Relaxed structures: Pm-3m Ni3Si(100) on Cmcm Fe3Al2Si4(010)

3 cells of Ni3Si(100) on 1 of Fe3Al2Si4(010), with [010] along [100]; the film is strained by +4.7% and −4.0% in the plane and +0.4% along its normal. The learned potential PET-MAD placed the film on the substrate, for up to three pairs of terminations. DFT then relaxed up to 6 Å on each side of the interface, with the rest of the substrate held and the rest of the film rigid, and the same atoms of each slab alone.

The interface (8 Al, 12 Fe, 36 Ni and 28 Si atoms), relaxed in r2SCAN+rVV10:
84
Lattice="3.6206 0 0 0 9.9613 0 0 0 38.4" pbc="T T F"
Si 3.62 7.465 6.881
Al 1.809 1.132 7.029
Al 1.805 3.851 7.028
Fe 0.001 2.492 8.067
Fe 1.806 6.24 8.104
Fe 1.807 8.706 8.099
Si 3.62 0.136 8.396
Si 3.619 4.848 8.397
Si 3.62 7.475 9.2
Si 1.81 2.491 9.427
Si 1.809 5.119 10.116
Si 1.809 9.823 10.115
Fe 3.62 1.246 10.485
Fe 3.62 3.737 10.486
Fe 1.81 7.473 10.53
Al 3.62 6.062 11.607
Al 3.62 8.885 11.608
Si 1.809 2.492 11.753
Si 1.81 7.472 12.846
Al 3.62 1.112 13.02
Al 3.62 3.872 13.02
Fe 1.81 2.49 14.101
Fe 0 6.246 14.094
Fe 0 8.695 14.093
Si 1.81 0.113 14.461
Si 1.81 4.867 14.462
Si 1.81 7.47 15.23
Si 0 2.489 15.716
Si 0 5.143 16.164
Si 0 9.796 16.164
Fe 1.81 1.211 16.43
Fe 1.81 3.767 16.431
Fe 0 7.47 16.556
Al 1.811 5.988 17.73
Al 1.811 8.95 17.73
Si 1.812 2.487 18.253
Ni 1.812 0.697 19.412
Ni 1.812 4.277 19.41
Ni 0.002 5.903 19.484
Ni 0.002 9.032 19.484
Ni 0.002 2.487 19.627
Ni 1.812 7.468 19.557
Si 0.002 0.761 21.123
Si 0.002 4.212 21.123
Ni 1.812 2.487 21.222
Ni 1.812 5.785 21.246
Si 0.002 7.467 21.195
Ni 1.812 9.149 21.246
Ni 1.812 0.837 22.941
Ni 0.002 2.487 22.909
Ni 1.812 4.136 22.942
Ni 0.002 5.804 22.944
Ni 1.812 7.467 22.938
Ni 0.002 9.13 22.945
Si 0.002 0.826 24.662
Ni 1.812 2.486 24.662
Si 0.002 4.147 24.662
Ni 1.812 5.807 24.662
Si 0.002 7.467 24.662
Ni 1.812 9.127 24.662
Ni 1.812 0.826 26.398
Ni 0.002 2.486 26.398
Ni 1.812 4.147 26.398
Ni 0.002 5.807 26.398
Ni 1.812 7.467 26.398
Ni 0.002 9.127 26.398
Si 0.004 0.827 28.108
Ni 1.811 2.487 28.127
Si 0.004 4.147 28.108
Ni 1.811 5.807 28.127
Si 0.004 7.468 28.108
Ni 1.811 9.128 28.127
Ni 0.001 2.486 29.843
Ni 0.001 5.807 29.843
Ni 0.001 9.127 29.843
Ni 1.812 0.827 29.876
Ni 1.812 4.148 29.876
Ni 1.812 7.468 29.876
Si 0.003 0.826 31.482
Si 0.003 4.147 31.482
Si 0.003 7.467 31.482
Ni 1.813 2.486 31.619
Ni 1.813 5.807 31.619
Ni 1.813 9.127 31.619

The strained slab of Pm-3m Ni3Si(100) alone (36 Ni and 12 Si atoms), relaxed in r2SCAN+rVV10:
48
Lattice="3.6206 0 0 0 9.9613 0 0 0 25.6" pbc="T T F"
Ni 1.817 0.822 6.752
Ni 0.006 2.482 6.813
Ni 1.817 4.142 6.752
Ni 0.006 5.802 6.813
Ni 1.817 7.462 6.752
Ni 0.006 9.123 6.813
Si 0.007 0.821 8.399
Ni 1.817 2.482 8.436
Si 0.007 4.142 8.399
Ni 1.817 5.802 8.436
Si 0.007 7.462 8.399
Ni 1.817 9.122 8.436
Ni 1.817 0.821 10.144
Ni 1.817 4.142 10.144
Ni 1.817 7.462 10.144
Ni 0.007 2.481 10.157
Ni 0.007 5.802 10.157
Ni 0.007 9.122 10.157
Si 0.007 0.821 11.879
Ni 1.817 2.481 11.879
Si 0.007 4.141 11.879
Ni 1.817 5.802 11.879
Si 0.007 7.462 11.879
Ni 1.817 9.122 11.879
Ni 1.817 0.821 13.614
Ni 0.007 2.481 13.614
Ni 1.817 4.141 13.614
Ni 0.007 5.802 13.614
Ni 1.817 7.462 13.614
Ni 0.007 9.122 13.614
Si 0.008 0.822 15.324
Ni 1.816 2.482 15.343
Si 0.008 4.142 15.324
Ni 1.816 5.802 15.343
Si 0.008 7.463 15.324
Ni 1.816 9.123 15.343
Ni 1.817 0.822 17.092
Ni 0.006 2.481 17.059
Ni 1.817 4.143 17.092
Ni 0.006 5.801 17.059
Ni 1.817 7.463 17.092
Ni 0.006 9.122 17.059
Si 0.008 0.821 18.698
Si 0.008 4.141 18.698
Si 0.008 7.462 18.698
Ni 1.817 2.481 18.835
Ni 1.817 5.802 18.835
Ni 1.817 9.122 18.835

The interface (8 Al, 12 Fe, 36 Ni and 28 Si atoms), relaxed in r2SCAN+rVV10:
84
Lattice="3.6206 0 0 0 9.9613 0 0 0 38.4" pbc="T T F"
Al 1.806 1.146 6.697
Al 1.803 3.837 6.699
Fe 3.619 2.492 7.732
Fe 1.808 8.769 7.745
Fe 1.807 6.177 7.751
Si 3.62 0.133 8.042
Si 3.618 4.85 8.043
Si 3.62 7.472 8.516
Si 1.81 2.491 9.078
Si 1.81 5.134 9.744
Si 1.809 9.807 9.741
Fe 3.619 1.243 10.13
Fe 3.62 3.739 10.132
Fe 1.81 7.474 10.148
Al 0 6.086 11.21
Al 3.62 8.861 11.21
Si 1.808 2.491 11.393
Si 1.81 7.471 12.463
Al 3.619 3.888 12.64
Al 3.619 1.08 12.651
Fe 1.809 2.482 13.733
Fe 3.62 6.185 13.722
Fe 3.62 8.675 13.722
Si 1.809 0.097 14.118
Si 1.809 4.806 14.13
Si 1.81 7.427 14.829
Si 3.62 2.48 15.309
Si 3.62 5.131 15.827
Si 3.62 9.739 15.845
Fe 1.809 1.242 16.058
Fe 3.62 7.41 16.063
Fe 1.809 3.728 16.181
Al 1.809 5.91 17.528
Al 1.809 9.614 17.849
Si 1.808 2.325 18.044
Si 3.619 7.677 18.233
Ni 1.809 4.214 19.387
Ni 3.619 2.576 19.51
Ni 3.619 5.865 19.567
Ni 1.809 7.623 19.586
Ni 3.619 9.371 19.652
Ni 1.809 0.977 19.83
Si 1.809 5.865 21.215
Ni 3.619 4.223 21.29
Ni 3.619 7.577 21.343
Ni 3.619 1.012 21.42
Si 1.809 2.678 21.373
Si 1.809 9.214 21.395
Ni 1.809 0.958 23.091
Ni 3.619 2.64 23.113
Ni 1.809 4.302 23.057
Ni 3.619 5.917 23.051
Ni 1.809 7.556 23.062
Ni 3.619 9.247 23.075
Ni 3.619 0.954 24.806
Si 1.809 2.614 24.806
Ni 3.619 4.274 24.806
Si 1.809 5.934 24.806
Ni 3.619 7.595 24.806
Si 1.809 9.255 24.806
Ni 1.809 0.954 26.542
Ni 3.619 2.614 26.542
Ni 1.809 4.274 26.542
Ni 3.619 5.934 26.542
Ni 1.809 7.595 26.542
Ni 3.619 9.255 26.542
Ni 3.619 0.954 28.27
Si 1.811 2.615 28.252
Ni 3.619 4.274 28.27
Si 1.811 5.935 28.252
Ni 3.619 7.595 28.27
Si 1.811 9.255 28.252
Ni 1.808 0.953 29.986
Ni 3.619 2.615 30.02
Ni 1.808 4.274 29.986
Ni 3.619 5.935 30.02
Ni 1.808 7.594 29.986
Ni 3.619 9.256 30.02
Si 1.81 2.614 31.625
Si 1.81 5.934 31.625
Si 1.81 9.255 31.625
Ni 3.62 0.953 31.763
Ni 3.62 4.274 31.763
Ni 3.62 7.594 31.763

The interface (8 Al, 12 Fe, 36 Ni and 28 Si atoms), relaxed in r2SCAN+rVV10:
84
Lattice="3.6206 0 0 0 9.9613 0 0 0 38.4" pbc="T T F"
Si 0.001 2.487 6.571
Al 1.808 1.029 7.697
Al 1.807 3.948 7.701
Si 0 7.466 7.729
Fe 3.617 2.491 8.907
Fe 1.809 8.695 8.947
Fe 1.807 6.251 8.951
Si 3.619 0.145 9.249
Si 3.617 4.836 9.251
Si 0 7.475 10.043
Si 1.808 2.492 10.216
Si 1.81 5.109 10.953
Si 1.81 9.831 10.954
Fe 3.62 1.252 11.328
Fe 3.62 3.729 11.328
Fe 1.811 7.472 11.371
Al 0 6.074 12.431
Al 0 8.868 12.431
Si 1.81 2.49 12.572
Si 1.811 7.471 13.674
Al 0 1.095 13.841
Al 0 3.884 13.841
Fe 1.81 2.49 14.913
Fe 0 6.233 14.936
Fe 0 8.708 14.936
Si 1.811 0.147 15.327
Si 1.811 4.832 15.327
Si 1.811 7.47 16.031
Si 0.001 2.489 16.505
Si 0.001 5.088 17.002
Si 0.001 9.852 17.002
Fe 1.811 1.248 17.325
Fe 1.811 3.73 17.324
Fe 0.001 7.47 17.369
Al 1.811 5.988 18.417
Al 1.811 8.951 18.418
Ni 0.001 2.489 18.808
Ni 1.811 1.077 19.733
Ni 1.811 3.9 19.733
Ni 0.001 5.759 19.903
Ni 0.001 9.179 19.904
Ni 1.811 7.469 20.176
Si 0.001 0.968 21.378
Si 0.001 4.008 21.377
Ni 1.812 2.488 21.635
Ni 1.811 5.572 21.572
Si 0.001 7.469 21.579
Ni 1.811 9.366 21.572
Ni 1.812 7.469 23.168
Ni 0.001 2.488 23.28
Ni 0.001 5.784 23.269
Ni 0.001 9.154 23.269
Ni 1.812 0.858 23.355
Ni 1.812 4.119 23.355
Si 0.001 0.828 25.014
Ni 1.812 2.488 25.014
Si 0.001 4.149 25.014
Ni 1.812 5.809 25.014
Si 0.001 7.469 25.014
Ni 1.812 9.129 25.014
Ni 1.812 0.828 26.75
Ni 0.001 2.488 26.75
Ni 1.812 4.149 26.75
Ni 0.001 5.809 26.75
Ni 1.812 7.469 26.75
Ni 0.001 9.129 26.75
Si 0.003 0.829 28.46
Ni 1.811 2.489 28.479
Si 0.003 4.149 28.46
Ni 1.811 5.809 28.479
Si 0.003 7.469 28.46
Ni 1.811 9.129 28.479
Ni 1.811 0.829 30.228
Ni 0 2.488 30.195
Ni 1.811 4.149 30.228
Ni 0 5.808 30.195
Ni 1.811 7.47 30.228
Ni 0 9.129 30.195
Si 0.002 0.828 31.834
Si 0.002 4.149 31.834
Si 0.002 7.469 31.834
Ni 1.812 2.488 31.971
Ni 1.812 5.808 31.971
Ni 1.812 9.129 31.971
